Relaxed crystal structures

Pb4SiO4Br4 (P21/c), relaxed in r2SCAN+rVV10:
{"group": "P2_1/c", "cell": {"a": 8.987, "b": 16.177, "c": 8.348, "beta": 92.66}, "sites": [["Pb", "4e", 0.0566, 0.2013, 0.0071], ["Pb", "4e", 0.1509, 0.034, 0.3567], ["Pb", "4e", 0.3335, 0.5165, 0.3068], ["Pb", "4e", 0.3873, 0.7405, 0.9264], ["Si", "4e", 0.1334, 0.6499, 0.1426], ["O", "4e", 0.0219, 0.1731, 0.2752], ["O", "4e", 0.1248, 0.55, 0.1043], ["O", "4e", 0.1469, 0.7074, 0.9838], ["O", "4e", 0.2837, 0.6599, 0.2593], ["Br", "2a", 0, 0, 0], ["Br", "2d", 0.5, 0, 0.5], ["Br", "4e", 0.2257, 0.1538, 0.6367], ["Br", "4e", 0.3175, 0.621, 0.6589], ["Br", "4e", 0.3692, 0.1154, 0.1192]]}

Ba3BiO3Br3 (Pnma), relaxed in r2SCAN+rVV10:
{"group": "Pnma", "cell": {"a": 12.739, "b": 12.143, "c": 7.018}, "sites": [["Bi", "4c", 0.107, 0.25, 0.1109], ["Ba", "4c", 0.9932, 0.25, 0.6423], ["Ba", "8d", 0.8826, 0.0642, 0.1435], ["O", "4c", 0.9706, 0.25, 0.2752], ["O", "8d", 0.0456, 0.1265, 0.938], ["Br", "4c", 0.2594, 0.25, 0.627], ["Br", "8d", 0.1298, 1.0006, 0.3855]]}

Ra3BiO3Br3 (Pnma), relaxed in r2SCAN+rVV10:
{"group": "Pnma", "cell": {"a": 7.301, "b": 12.368, "c": 13.018}, "sites": [["Bi", "4c", 0.0861, 0.25, 0.1114], ["Ra", "4c", 0.6312, 0.25, 0.9802], ["Ra", "8d", 0.1547, 0.066, 0.8873], ["O", "4c", 0.2631, 0.25, 0.9878], ["O", "8d", 0.9229, 0.1298, 0.0455], ["Br", "4c", 0.1076, 0.75, 0.2345], ["Br", "8d", 0.3916, 0.0199, 0.1345]]}

Ra3BiO3Br3 (R3m), relaxed in r2SCAN+rVV10:
{"group": "R3m", "cell": {"a": 11.626, "c": 7.776}, "sites": [["Ra", "9b", 0.1286, 0.8714, 0], ["Bi", "3a", 0, 0, 0.3448], ["O", "9b", 0.2479, 0.7521, 0.8591], ["Br", "9b", 0.1928, 0.8072, 0.4016]]}

Ba3BiO3Br3 (Pnma), relaxed in r2SCAN+rVV10:
{"group": "Pnma", "cell": {"a": 7.132, "b": 12.064, "c": 12.67}, "sites": [["Bi", "4c", 0.0865, 0.25, 0.1161], ["Ba", "4c", 0.6321, 0.25, 0.9816], ["Ba", "8d", 0.1544, 0.0677, 0.8891], ["O", "4c", 0.2674, 0.25, 0.9884], ["O", "8d", 0.9194, 0.1277, 0.0463], ["Br", "4c", 0.1094, 0.75, 0.2328], ["Br", "8d", 0.3984, 0.0217, 0.1383]]}

Ra3BiO3Br3 (Pnma), relaxed in r2SCAN+rVV10:
{"group": "Pnma", "cell": {"a": 13.16, "b": 12.31, "c": 7.192}, "sites": [["Bi", "4c", 0.0989, 0.25, 0.1102], ["Ra", "4c", 0.9945, 0.25, 0.6366], ["Ra", "8d", 0.8776, 0.0624, 0.1391], ["O", "4c", 0.9658, 0.25, 0.2669], ["O", "8d", 0.0423, 0.1277, 0.9401], ["Br", "4c", 0.2588, 0.25, 0.6457], ["Br", "8d", 0.1247, 0.0065, 0.3846]]}

Ra3BiO3Br3 (P21/m), relaxed in r2SCAN+rVV10:
{"group": "P2_1/m", "cell": {"a": 7.238, "b": 12.319, "c": 6.88, "beta": 106.67}, "sites": [["Bi", "2e", 0.9676, 0.25, 0.2038], ["Ra", "2e", 0.3577, 0.25, 0.9562], ["Ra", "4f", 0.7769, 0.0587, 0.7693], ["O", "2e", 0.723, 0.25, 0.9584], ["O", "4f", 0.0864, 0.1288, 0.065], ["Br", "2e", 0.4633, 0.25, 0.4678], ["Br", "4f", 0.7134, 0.0039, 0.2629]]}
